Relaxed structures: Fm-3m Ag(111) on P21/c Pd7Se2(10-1)

15 cells of Ag(111) on 2 of Pd7Se2(10-1), with [31-4] along [101]; the film is strained by +4.8% and +0.8% in the plane and −2.0% along its normal. The learned potential PET-MAD placed the film on the substrate, for up to three pairs of terminations. DFT then relaxed up to 6 Å on each side of the interface, with the rest of the substrate held and the rest of the film rigid, and the same atoms of each slab alone.

The interface (Ag75Pd70Se20), relaxed in r2SCAN+rVV10:
165
Lattice="0 10.6619 0 -10.7283 0 0 0 0 35.84" pbc="T T F"
Se -6.822 5.776 6.789
Se -1.458 5.776 6.789
Pd -6.176 0.146 7.368
Pd -0.812 0.146 7.368
Pd -5.804 3.083 7.355
Pd -0.44 3.083 7.355
Pd -8.687 7.183 7.543
Pd -3.323 7.183 7.543
Pd -8.442 4.171 7.648
Pd -3.078 4.171 7.648
Se -9.392 9.567 7.596
Se -4.028 9.567 7.596
Pd -5.998 8.039 7.748
Pd -0.633 8.039 7.748
Pd -8.728 1.359 7.931
Pd -3.363 1.359 7.931
Pd -10.639 5.479 8.641
Pd -5.274 5.479 8.641
Se -6.604 1.714 9.166
Se -1.24 1.714 9.166
Pd -7.774 9.523 9.477
Pd -2.41 9.523 9.477
Pd -9.876 2.971 9.843
Pd -4.512 2.971 9.843
Pd -7.422 6.739 9.863
Pd -2.058 6.739 9.863
Pd -10.397 10.627 9.972
Pd -5.033 10.627 9.972
Pd -7.192 3.954 10.094
Pd -1.828 3.954 10.094
Pd -10.085 7.828 10.317
Pd -4.721 7.828 10.317
Se -9.258 5.247 10.642
Se -3.894 5.247 10.642
Pd -8.07 1.372 11.104
Pd -2.705 1.372 11.104
Se -6.776 8.417 11.57
Se -1.412 8.417 11.57
Pd -5.895 5.654 12.021
Pd -0.531 5.654 12.021
Pd -5.797 2.803 12.215
Pd -0.433 2.803 12.215
Pd -8.889 9.56 12.216
Pd -3.524 9.56 12.216
Pd -8.479 6.715 12.514
Pd -3.115 6.715 12.514
Pd -6.206 10.62 12.512
Pd -0.842 10.62 12.512
Pd -8.577 3.864 12.708
Pd -3.213 3.864 12.708
Se -9.526 1.184 13.049
Se -4.156 1.176 13.034
Pd -5.385 8.026 13.562
Pd -0.014 8.018 13.56
Se -6.507 4.378 14.04
Se -1.181 4.368 14.059
Pd -7.507 1.597 14.349
Pd -2.18 1.565 14.412
Pd -7.609 9.356 14.637
Pd -2.214 9.361 14.642
Pd -9.946 5.6 14.813
Pd -4.542 5.56 14.837
Pd -4.939 2.647 14.949
Pd -10.407 2.638 14.97
Pd -7.238 6.604 15.018
Pd -1.866 6.581 15.027
Pd -10.174 10.429 15.08
Pd -4.755 10.463 15.115
Se -3.962 7.868 15.55
Se -9.367 7.902 15.646
Pd -8.04 3.952 15.812
Pd -2.616 3.931 15.938
Se -6.91 0.268 16.371
Se -1.578 0.269 16.456
Pd -8.888 1.469 17.002
Pd -3.471 1.555 17.249
Pd -0.521 7.719 17.22
Pd -5.74 7.818 17.201
Pd -6.298 2.45 17.35
Pd -6.181 5.236 17.41
Pd -0.82 2.345 17.538
Pd -0.73 5.123 17.5
Pd -8.679 6.269 17.471
Pd -3.25 6.316 17.539
Pd -2.889 9.113 17.517
Pd -8.093 9.062 17.568
Se -9.471 3.787 17.745
Se -4.242 3.86 17.73
Pd -10.556 10.211 17.896
Pd -5.253 10.381 17.932
Ag -7.148 7.031 19.647
Ag -7.612 4.127 19.706
Ag -4.314 7.939 19.679
Ag -8.528 1.259 19.76
Ag -2.771 2.835 19.824
Ag -10.104 6.457 19.792
Ag -1.4 8.572 19.793
Ag -3.391 0.023 19.863
Ag -5.644 1.879 19.914
Ag -2.092 5.736 19.907
Ag -0.681 0.85 20.016
Ag -0.064 3.637 20.022
Ag -4.935 5.153 19.958
Ag -9.31 9.115 20.002
Ag -6.611 9.761 20.038
Ag -8.374 5.814 22.022
Ag -9.024 3.001 22.086
Ag -6.196 3.737 22.113
Ag -5.56 6.665 22.13
Ag -2.731 7.347 22.102
Ag -4.772 9.464 22.125
Ag -9.772 0.188 22.174
Ag -6.954 0.899 22.177
Ag -4.042 1.625 22.158
Ag -1.236 2.375 22.218
Ag -3.354 4.47 22.151
Ag -0.503 5.223 22.201
Ag -10.588 7.991 22.179
Ag -7.7 8.617 22.228
Ag -1.907 10.139 22.175
Ag -5.311 0.409 24.438
Ag -2.451 1.12 24.438
Ag -10.318 1.831 24.438
Ag -7.457 2.542 24.438
Ag -4.596 3.253 24.438
Ag -1.735 3.963 24.438
Ag -9.603 4.674 24.438
Ag -6.742 5.385 24.438
Ag -3.881 6.096 24.438
Ag -1.02 6.807 24.438
Ag -8.888 7.518 24.438
Ag -6.027 8.228 24.438
Ag -3.166 8.939 24.438
Ag -0.305 9.65 24.438
Ag -8.172 10.361 24.438
Ag -0.813 0.622 26.727
Ag -8.681 1.333 26.727
Ag -5.82 2.044 26.727
Ag -2.959 2.755 26.727
Ag -0.098 3.465 26.727
Ag -7.965 4.176 26.727
Ag -5.105 4.887 26.727
Ag -2.244 5.598 26.727
Ag -10.111 6.309 26.727
Ag -7.25 7.019 26.727
Ag -4.389 7.73 26.727
Ag -1.529 8.441 26.727
Ag -9.396 9.152 26.727
Ag -6.535 9.862 26.727
Ag -3.674 10.573 26.727
Ag -9.906 0.124 29.023
Ag -7.046 0.834 29.023
Ag -4.185 1.545 29.023
Ag -1.324 2.256 29.023
Ag -9.191 2.967 29.023
Ag -6.33 3.678 29.023
Ag -3.47 4.388 29.023
Ag -0.609 5.099 29.023
Ag -8.476 5.81 29.023
Ag -5.615 6.521 29.023
Ag -2.754 7.232 29.023
Ag -10.622 7.942 29.023
Ag -7.761 8.653 29.023
Ag -4.9 9.364 29.023
Ag -2.039 10.075 29.023

The strained slab of Fm-3m Ag(111) alone (Ag75), relaxed in r2SCAN+rVV10:
75
Lattice="0 10.6619 0 -10.7283 0 0 0 0 22.4" pbc="T T F"
Ag -0.718 0.694 6.663
Ag -8.585 1.403 6.663
Ag -5.724 2.113 6.663
Ag -2.863 2.823 6.664
Ag -0.003 3.536 6.663
Ag -7.87 4.247 6.663
Ag -5.009 4.955 6.663
Ag -2.147 5.667 6.664
Ag -10.016 6.379 6.663
Ag -7.155 7.09 6.663
Ag -4.295 7.799 6.663
Ag -1.436 8.514 6.663
Ag -9.302 9.223 6.663
Ag -6.44 9.933 6.663
Ag -3.578 10.641 6.663
Ag -9.812 0.191 8.931
Ag -6.951 0.901 8.931
Ag -4.09 1.612 8.93
Ag -1.229 2.325 8.931
Ag -9.097 3.034 8.93
Ag -6.237 3.744 8.93
Ag -3.375 4.456 8.93
Ag -0.514 5.167 8.931
Ag -8.382 5.878 8.931
Ag -5.52 6.587 8.931
Ag -2.659 7.299 8.93
Ag -10.527 8.01 8.93
Ag -7.666 8.72 8.93
Ag -4.805 9.43 8.931
Ag -1.944 10.144 8.932
Ag -5.317 0.401 11.203
Ag -2.457 1.112 11.203
Ag -10.324 1.823 11.203
Ag -7.463 2.534 11.203
Ag -4.602 3.244 11.203
Ag -1.741 3.955 11.203
Ag -9.609 4.666 11.203
Ag -6.748 5.377 11.203
Ag -3.887 6.088 11.203
Ag -1.026 6.798 11.203
Ag -8.894 7.509 11.203
Ag -6.033 8.22 11.203
Ag -3.172 8.931 11.203
Ag -0.311 9.642 11.203
Ag -8.178 10.352 11.203
Ag -0.819 0.614 13.492
Ag -8.687 1.325 13.492
Ag -5.826 2.035 13.492
Ag -2.965 2.746 13.492
Ag -0.104 3.457 13.492
Ag -7.971 4.168 13.492
Ag -5.111 4.879 13.492
Ag -2.25 5.589 13.492
Ag -10.117 6.3 13.492
Ag -7.256 7.011 13.492
Ag -4.395 7.722 13.492
Ag -1.535 8.432 13.492
Ag -9.402 9.143 13.492
Ag -6.541 9.854 13.492
Ag -3.68 10.565 13.492
Ag -9.912 0.115 15.788
Ag -7.052 0.826 15.788
Ag -4.191 1.537 15.788
Ag -1.33 2.248 15.788
Ag -9.197 2.959 15.788
Ag -6.336 3.669 15.788
Ag -3.475 4.38 15.788
Ag -0.615 5.091 15.788
Ag -8.482 5.802 15.788
Ag -5.621 6.513 15.788
Ag -2.76 7.223 15.788
Ag -10.628 7.934 15.788
Ag -7.767 8.645 15.788
Ag -4.906 9.356 15.788
Ag -2.045 10.066 15.788

The interface (Ag75Pd70Se20), relaxed in r2SCAN+rVV10:
165
Lattice="0 10.6619 0 -10.7283 0 0 0 0 35.84" pbc="T T F"
Pd -8.044 9.741 6.772
Pd -2.68 9.741 6.772
Se -6.8 5.551 6.912
Se -1.436 5.551 6.912
Pd -5.83 3.059 7.531
Pd -0.465 3.059 7.531
Pd -5.691 0.225 7.553
Pd -0.327 0.225 7.553
Pd -8.774 6.923 7.611
Pd -3.41 6.923 7.611
Pd -6.194 7.893 7.747
Pd -0.83 7.893 7.747
Pd -8.524 4.13 7.83
Pd -3.16 4.13 7.83
Pd -8.63 1.439 8.114
Pd -3.266 1.439 8.114
Se -9.595 9.102 8.39
Se -4.231 9.102 8.39
Pd -10.71 5.46 8.889
Pd -5.345 5.46 8.889
Se -6.592 1.667 9.372
Se -1.228 1.667 9.372
Pd -7.504 9.672 9.753
Pd -2.14 9.672 9.753
Pd -9.894 2.951 10.047
Pd -4.529 2.951 10.047
Pd -7.52 6.809 10.035
Pd -2.156 6.809 10.035
Pd -10.252 0.069 10.273
Pd -4.888 0.069 10.273
Pd -7.209 3.951 10.283
Pd -1.845 3.951 10.283
Pd -10.149 7.844 10.531
Pd -4.785 7.844 10.531
Se -9.266 5.215 10.852
Se -3.902 5.215 10.852
Pd -8.036 1.434 11.368
Pd -2.671 1.434 11.368
Se -6.823 8.343 11.869
Se -1.459 8.343 11.869
Pd -5.895 5.654 12.243
Pd -0.531 5.654 12.243
Pd -5.797 2.803 12.437
Pd -0.433 2.803 12.437
Pd -8.889 9.56 12.438
Pd -3.524 9.56 12.438
Pd -8.479 6.715 12.736
Pd -3.115 6.715 12.736
Pd -6.206 10.62 12.734
Pd -0.842 10.62 12.734
Pd -3.199 3.845 12.938
Pd -8.585 3.846 12.961
Se -9.487 1.167 13.326
Se -4.113 1.167 13.312
Pd -10.72 8.074 13.802
Pd -5.367 8.06 13.785
Se -6.537 4.318 14.252
Se -1.174 4.327 14.273
Pd -7.535 1.485 14.831
Pd -2.146 1.502 14.807
Pd -4.492 5.498 14.901
Pd -7.676 9.356 14.915
Pd -2.271 9.379 14.913
Pd -9.886 5.55 14.957
Pd -7.206 6.601 15.122
Pd -10.279 2.678 15.226
Pd -4.9 2.651 15.18
Pd -1.819 6.601 15.166
Pd -4.869 10.443 15.328
Pd -10.263 10.501 15.406
Se -3.965 7.755 15.746
Se -9.389 7.802 15.847
Pd -7.951 4.026 16.154
Pd -2.577 3.994 16.189
Se -1.531 0.014 16.921
Se -6.803 10.65 16.871
Pd -5.85 5.452 17.332
Pd -5.997 8.205 17.266
Pd -3.677 1.276 17.399
Pd -0.646 8.331 17.381
Pd -9.018 1.405 17.468
Pd -6.385 2.273 17.532
Pd -0.533 5.629 17.532
Pd -1.034 2.287 17.643
Pd -3.214 6.35 17.645
Se -9.775 3.755 17.688
Pd -8.367 6.488 17.669
Pd -3.405 9.177 17.678
Pd -8.708 9.341 17.683
Se -4.339 3.634 17.788
Ag -4.983 10.468 19.657
Ag -7.845 0.395 19.834
Ag -1.595 6.966 19.805
Ag -4.53 7.62 19.758
Ag -7.317 8.201 19.802
Ag -10.655 1.082 19.855
Ag -2.805 1.891 19.935
Ag -8.476 3.189 19.896
Ag -0.93 4.068 19.895
Ag -6.675 5.435 19.884
Ag -10.152 8.898 19.909
Ag -2.12 9.77 19.948
Ag -3.692 4.88 20.009
Ag -9.572 6.089 19.989
Ag -5.712 2.562 20.098
Ag -10.304 2.811 22.121
Ag -6.01 7.061 22.138
Ag -3.867 9.197 22.104
Ag -6.659 9.872 22.09
Ag -9.523 10.584 22.148
Ag -1.63 0.684 22.189
Ag -4.508 1.315 22.191
Ag -7.442 2.028 22.203
Ag -2.462 3.519 22.194
Ag -5.319 4.255 22.22
Ag -8.19 4.894 22.174
Ag -0.37 5.636 22.201
Ag -3.163 6.429 22.172
Ag -8.845 7.75 22.179
Ag -0.989 8.476 22.193
Ag -3.345 0.159 24.453
Ag -6.206 0.87 24.453
Ag -9.067 1.581 24.453
Ag -1.2 2.292 24.453
Ag -4.061 3.003 24.453
Ag -6.922 3.713 24.453
Ag -9.783 4.424 24.453
Ag -1.915 5.135 24.453
Ag -4.776 5.846 24.453
Ag -7.637 6.556 24.453
Ag -10.498 7.267 24.453
Ag -2.63 7.978 24.453
Ag -5.491 8.689 24.453
Ag -8.352 9.4 24.453
Ag -0.485 10.111 24.453
Ag -7.844 0.372 26.742
Ag -10.704 1.083 26.742
Ag -2.837 1.794 26.742
Ag -5.698 2.504 26.742
Ag -8.559 3.215 26.742
Ag -0.691 3.926 26.742
Ag -3.552 4.637 26.742
Ag -6.413 5.348 26.742
Ag -9.274 6.058 26.742
Ag -1.407 6.769 26.742
Ag -4.268 7.48 26.742
Ag -7.128 8.191 26.742
Ag -9.989 8.902 26.742
Ag -2.122 9.612 26.742
Ag -4.983 10.323 26.742
Ag -1.611 0.584 29.037
Ag -4.472 1.295 29.037
Ag -7.333 2.006 29.037
Ag -10.194 2.717 29.037
Ag -2.327 3.428 29.037
Ag -5.188 4.138 29.037
Ag -8.048 4.849 29.037
Ag -0.181 5.56 29.037
Ag -3.042 6.271 29.037
Ag -5.903 6.981 29.037
Ag -8.764 7.692 29.037
Ag -0.896 8.403 29.037
Ag -3.757 9.114 29.037
Ag -6.618 9.825 29.037
Ag -9.479 10.536 29.037

The interface (Ag75Pd70Se20), relaxed in r2SCAN+rVV10:
165
Lattice="0 10.6619 0 -10.7283 0 0 0 0 35.84" pbc="T T F"
Pd -6.073 0.18 6.933
Pd -0.709 0.18 6.933
Pd -5.782 3.104 6.945
Pd -0.418 3.104 6.945
Se -9.29 9.539 6.893
Se -3.926 9.539 6.893
Pd -8.637 7.218 7.166
Pd -3.273 7.218 7.166
Pd -8.212 4.516 7.324
Pd -2.848 4.516 7.324
Pd -8.739 1.301 7.539
Pd -3.375 1.301 7.539
Pd -5.922 8.153 7.485
Pd -0.558 8.153 7.485
Pd -10.672 5.524 8.062
Pd -5.308 5.524 8.062
Se -6.617 1.747 8.704
Se -1.252 1.747 8.704
Pd -7.887 9.486 8.956
Pd -2.523 9.486 8.956
Pd -9.839 3.053 9.364
Pd -4.475 3.053 9.364
Pd -7.359 6.68 9.381
Pd -1.995 6.68 9.381
Pd -10.435 0.003 9.552
Pd -5.071 0.003 9.552
Pd -7.155 3.958 9.687
Pd -1.791 3.958 9.687
Pd -10.057 7.8 9.886
Pd -4.693 7.8 9.886
Se -9.291 5.308 10.093
Se -3.927 5.308 10.093
Pd -8.089 1.37 10.631
Pd -2.724 1.37 10.631
Se -6.787 8.435 11.057
Se -1.423 8.435 11.057
Pd -5.869 5.641 11.611
Pd -0.505 5.641 11.611
Pd -5.797 2.803 11.739
Pd -0.433 2.803 11.739
Pd -8.889 9.56 11.741
Pd -3.524 9.56 11.741
Pd -8.479 6.715 12.039
Pd -3.115 6.715 12.039
Pd -6.206 10.62 12.037
Pd -0.842 10.62 12.037
Pd -8.577 3.864 12.232
Pd -3.213 3.864 12.232
Se -9.505 1.175 12.607
Se -4.141 1.175 12.607
Pd -5.423 8.022 13.003
Pd -0.124 7.964 13.003
Se -6.491 4.36 13.598
Se -1.16 4.288 13.681
Pd -7.488 1.736 13.84
Pd -2.113 1.767 13.926
Se -8.677 8.325 14.046
Se -3.293 8.335 14.153
Pd -9.841 5.528 14.329
Pd -4.412 5.548 14.323
Pd -7.129 6.544 14.557
Pd -1.327 9.762 14.649
Pd -10.293 2.618 14.652
Pd -4.917 2.799 14.725
Pd -1.786 6.485 14.669
Pd -6.782 9.726 14.723
Pd -9.491 10.621 14.831
Pd -4.146 0.027 15.002
Pd -7.946 3.931 15.498
Pd -2.527 3.931 15.723
Pd -10.273 7.958 15.791
Se -6.339 1.11 15.921
Pd -4.939 7.992 15.869
Se -1.873 0.834 16.24
Pd -5.851 5.441 16.775
Pd -8.642 1.461 16.994
Pd -8.552 6.267 17.036
Pd -0.497 5.454 17.138
Pd -8.266 9.409 17.148
Pd -3.141 6.469 17.23
Pd -0.584 2.598 17.274
Pd -0.067 10.333 17.421
Pd -3.755 1.689 17.451
Se -9.244 3.908 17.536
Se -1.163 7.88 17.538
Pd -2.973 9.548 17.459
Pd -6.322 2.869 17.585
Se -4.001 4.167 17.632
Se -6.619 7.672 17.582
Pd -5.649 10.174 17.585
Ag -7.171 0.829 19.55
Ag -10.001 1.403 19.601
Ag -2.074 2.184 19.715
Ag -5.668 5.745 19.714
Ag -3.606 7.902 19.7
Ag -9.284 9.291 19.694
Ag -4.178 0.097 19.805
Ag -7.777 3.657 19.827
Ag -0.022 4.266 19.783
Ag -2.711 5.135 19.781
Ag -8.51 6.484 19.808
Ag -1.417 10.018 19.83
Ag -4.934 2.833 19.935
Ag -0.551 7.087 19.89
Ag -6.396 8.741 19.934
Ag -8.7 0.274 21.974
Ag -0.813 0.999 22.032
Ag -9.457 3.067 22.019
Ag -1.585 3.823 22.049
Ag -5.146 7.375 22.046
Ag -3.655 1.691 22.092
Ag -6.619 2.394 22.061
Ag -4.415 4.572 22.051
Ag -7.259 5.263 22.06
Ag -10.125 5.909 22.078
Ag -2.294 6.694 22.061
Ag -8.043 8.103 22.075
Ag -0.12 8.816 22.059
Ag -3.014 9.49 22.064
Ag -5.857 10.301 22.076
Ag -2.483 0.489 24.339
Ag -5.344 1.2 24.339
Ag -8.205 1.911 24.339
Ag -0.337 2.622 24.339
Ag -3.198 3.333 24.339
Ag -6.059 4.043 24.339
Ag -8.92 4.754 24.339
Ag -1.052 5.465 24.339
Ag -3.913 6.176 24.339
Ag -6.774 6.886 24.339
Ag -9.635 7.597 24.339
Ag -1.768 8.308 24.339
Ag -4.628 9.019 24.339
Ag -7.489 9.73 24.339
Ag -10.35 10.441 24.339
Ag -6.981 0.702 26.628
Ag -9.842 1.413 26.628
Ag -1.974 2.124 26.628
Ag -4.835 2.834 26.628
Ag -7.696 3.545 26.628
Ag -10.557 4.256 26.628
Ag -2.69 4.967 26.628
Ag -5.551 5.678 26.628
Ag -8.412 6.388 26.628
Ag -0.544 7.099 26.628
Ag -3.405 7.81 26.628
Ag -6.266 8.521 26.628
Ag -9.127 9.232 26.628
Ag -1.259 9.942 26.628
Ag -4.12 10.653 26.628
Ag -8.616 0.204 28.924
Ag -0.749 0.914 28.924
Ag -3.61 1.625 28.924
Ag -6.47 2.336 28.924
Ag -9.331 3.047 28.924
Ag -1.464 3.758 28.924
Ag -4.325 4.468 28.924
Ag -7.186 5.179 28.924
Ag -10.047 5.89 28.924
Ag -2.179 6.601 28.924
Ag -5.04 7.311 28.924
Ag -7.901 8.022 28.924
Ag -0.034 8.733 28.924
Ag -2.894 9.444 28.924
Ag -5.755 10.155 28.924
